Relaxed structures: SrMgC2O6

In SrMgC2O6, every Sr atom was replaced by Cd or Ba. Each began in the structure of SrMgC2O6, and the atoms and the lattice relaxed within its symmetry.

SrMgC2O6 (R-3), relaxed in LDA (VASP):
{"group": "R-3", "cell": {"a": 4.873, "c": 15.979}, "sites": [["C", "6c", 0, 0, 0.24], ["Mg", "3b", 0, 0, 0.5], ["O", "18f", 0.0449, 0.6072, 0.9082], ["Sr", "3a", 0, 0, 0]]}

SrMgC2O6 (R-3), relaxed in r2SCAN+D4 (our DFT code):
{"group": "R-3", "cell": {"a": 4.904, "c": 16.363}, "sites": [["C", "6c", 0, 0, 0.2399], ["Mg", "3b", 0, 0, 0.5], ["O", "18f", 0.0464, 0.6057, 0.9081], ["Sr", "3a", 0, 0, 0]]}

SrMgC2O6 (R-3), relaxed in OFR2 (VASP):
{"group": "R-3", "cell": {"a": 4.911, "c": 16.333}, "sites": [["C", "6c", 0, 0, 0.2396], ["Mg", "3b", 0, 0, 0.5], ["O", "18f", 0.0439, 0.4367, 0.9081], ["Sr", "3a", 0, 0, 0]]}

SrMgC2O6 (R-3), relaxed in HSEsol (VASP):
{"group": "R-3", "cell": {"a": 4.883, "c": 16.333}, "sites": [["C", "6c", 0, 0, 0.2396], ["Mg", "3b", 0, 0, 0.5], ["O", "18f", 0.0469, 0.4387, 0.9078], ["Sr", "3a", 0, 0, 0]]}

CdMgC2O6 (R-3), relaxed in LDA (VASP):
{"group": "R-3", "cell": {"a": 4.76, "c": 15.102}, "sites": [["C", "6c", 0, 0, 0.2449], ["Cd", "3a", 0, 0, 0], ["Mg", "3b", 0, 0, 0.5], ["O", "18f", 0.0287, 0.2833, 0.2453]]}

CdMgC2O6 (R-3), relaxed in r2SCAN+D4 (our DFT code):
{"group": "R-3", "cell": {"a": 4.778, "c": 15.478}, "sites": [["C", "6c", 0, 0, 0.2448], ["Cd", "3a", 0, 0, 0], ["Mg", "3b", 0, 0, 0.5], ["O", "18f", 0.029, 0.7469, 0.2453]]}

CdMgC2O6 (R-3), relaxed in OFR2 (VASP):
{"group": "R-3", "cell": {"a": 4.797, "c": 15.446}, "sites": [["C", "6c", 0, 0, 0.2447], ["Cd", "3a", 0, 0, 0], ["Mg", "3b", 0, 0, 0.5], ["O", "18f", 0.0294, 0.2846, 0.2452]]}

CdMgC2O6 (R-3), relaxed in HSEsol (VASP):
{"group": "R-3", "cell": {"a": 4.762, "c": 15.437}, "sites": [["C", "6c", 0, 0, 0.2447], ["Cd", "3a", 0, 0, 0], ["Mg", "3b", 0, 0, 0.5], ["O", "18f", 0.0277, 0.746, 0.2451]]}

CdMgC2O6 (R-3), relaxed in HSE06 (VASP):
{"group": "R-3", "cell": {"a": 4.792, "c": 15.715}, "sites": [["C", "6c", 0, 0, 0.2444], ["Cd", "3a", 0, 0, 0], ["Mg", "3b", 0, 0, 0.5], ["O", "18f", 0.0283, 0.2809, 0.2449]]}

BaMgC2O6 (R-3), relaxed in PBEsol (our DFT code):
{"group": "R-3", "cell": {"a": 5.016, "c": 16.708}, "sites": [["Ba", "3a", 0, 0, 0], ["C", "6c", 0, 0, 0.2393], ["Mg", "3b", 0, 0, 0.5], ["O", "18f", 0.0413, 0.5646, 0.9081]]}

BaMgC2O6 (R-3), relaxed in LDA (VASP):
{"group": "R-3", "cell": {"a": 4.979, "c": 16.136}, "sites": [["Ba", "3a", 0, 0, 0], ["C", "6c", 0, 0, 0.2406], ["Mg", "3b", 0, 0, 0.5], ["O", "18f", 0.0379, 0.4878, 0.9093]]}

BaMgC2O6 (R-3), relaxed in r2SCAN+D4 (our DFT code):
{"group": "R-3", "cell": {"a": 5.023, "c": 16.552}, "sites": [["Ba", "3a", 0, 0, 0], ["C", "6c", 0, 0, 0.2398], ["Mg", "3b", 0, 0, 0.5], ["O", "18f", 0.0402, 0.4928, 0.9086]]}

BaMgC2O6 (R-3), relaxed in OFR2 (VASP):
{"group": "R-3", "cell": {"a": 5.018, "c": 16.57}, "sites": [["Ba", "3a", 0, 0, 0], ["C", "6c", 0, 0, 0.2391], ["Mg", "3b", 0, 0, 0.5], ["O", "18f", 0.0385, 0.4766, 0.9082]]}

BaMgC2O6 (R-3), relaxed in HSEsol (VASP):
{"group": "R-3", "cell": {"a": 4.991, "c": 16.586}, "sites": [["Ba", "3a", 0, 0, 0], ["C", "6c", 0, 0, 0.2393], ["Mg", "3b", 0, 0, 0.5], ["O", "18f", 0.041, 0.4812, 0.9079]]}

BaMgC2O6 (R-3), held on the lattice of SrMgC2O6, relaxed in r2SCAN (our DFT code):
{"group": "R-3", "cell": {"a": 4.912, "c": 16.451}, "sites": [["Ba", "3a", 0, 0, 0], ["C", "6c", 0, 0, 0.2408], ["Mg", "3b", 0, 0, 0.5], ["O", "18f", 0.0345, 0.5393, 0.9097]]}

BaMgC2O6 (R-3), held on the lattice of SrMgC2O6, relaxed in PBEsol (our DFT code):
{"group": "R-3", "cell": {"a": 4.909, "c": 16.421}, "sites": [["Ba", "3a", 0, 0, 0], ["C", "6c", 0, 0, 0.2409], ["Mg", "3b", 0, 0, 0.5], ["O", "18f", 0.0349, 0.4821, 0.9098]]}

BaMgC2O6 (R-3), held on the lattice of SrMgC2O6, relaxed in LDA (VASP):
{"group": "R-3", "cell": {"a": 4.873, "c": 15.979}, "sites": [["Ba", "3a", 0, 0, 0], ["C", "6c", 0, 0, 0.2422], ["Mg", "3b", 0, 0, 0.5], ["O", "18f", 0.0313, 0.5288, 0.9112]]}

BaMgC2O6 (R-3), held on the lattice of SrMgC2O6, relaxed in OFR2 (VASP):
{"group": "R-3", "cell": {"a": 4.911, "c": 16.333}, "sites": [["Ba", "3a", 0, 0, 0], ["C", "6c", 0, 0, 0.2405], ["Mg", "3b", 0, 0, 0.5], ["O", "18f", 0.0325, 0.4809, 0.9097]]}

BaMgC2O6 (R-3), held on the lattice of SrMgC2O6, relaxed in HSEsol (VASP):
{"group": "R-3", "cell": {"a": 4.883, "c": 16.334}, "sites": [["Ba", "3a", 0, 0, 0], ["C", "6c", 0, 0, 0.2408], ["Mg", "3b", 0, 0, 0.5], ["O", "18f", 0.0346, 0.4864, 0.9096]]}

BaMgC2O6 (R-3), held on the lattice of SrMgC2O6, relaxed in HSE06 (VASP):
{"group": "R-3", "cell": {"a": 4.914, "c": 16.602}, "sites": [["Ba", "3a", 0, 0, 0], ["C", "6c", 0, 0, 0.2396], ["Mg", "3b", 0, 0, 0.5], ["O", "18f", 0.037, 0.4789, 0.9084]]}
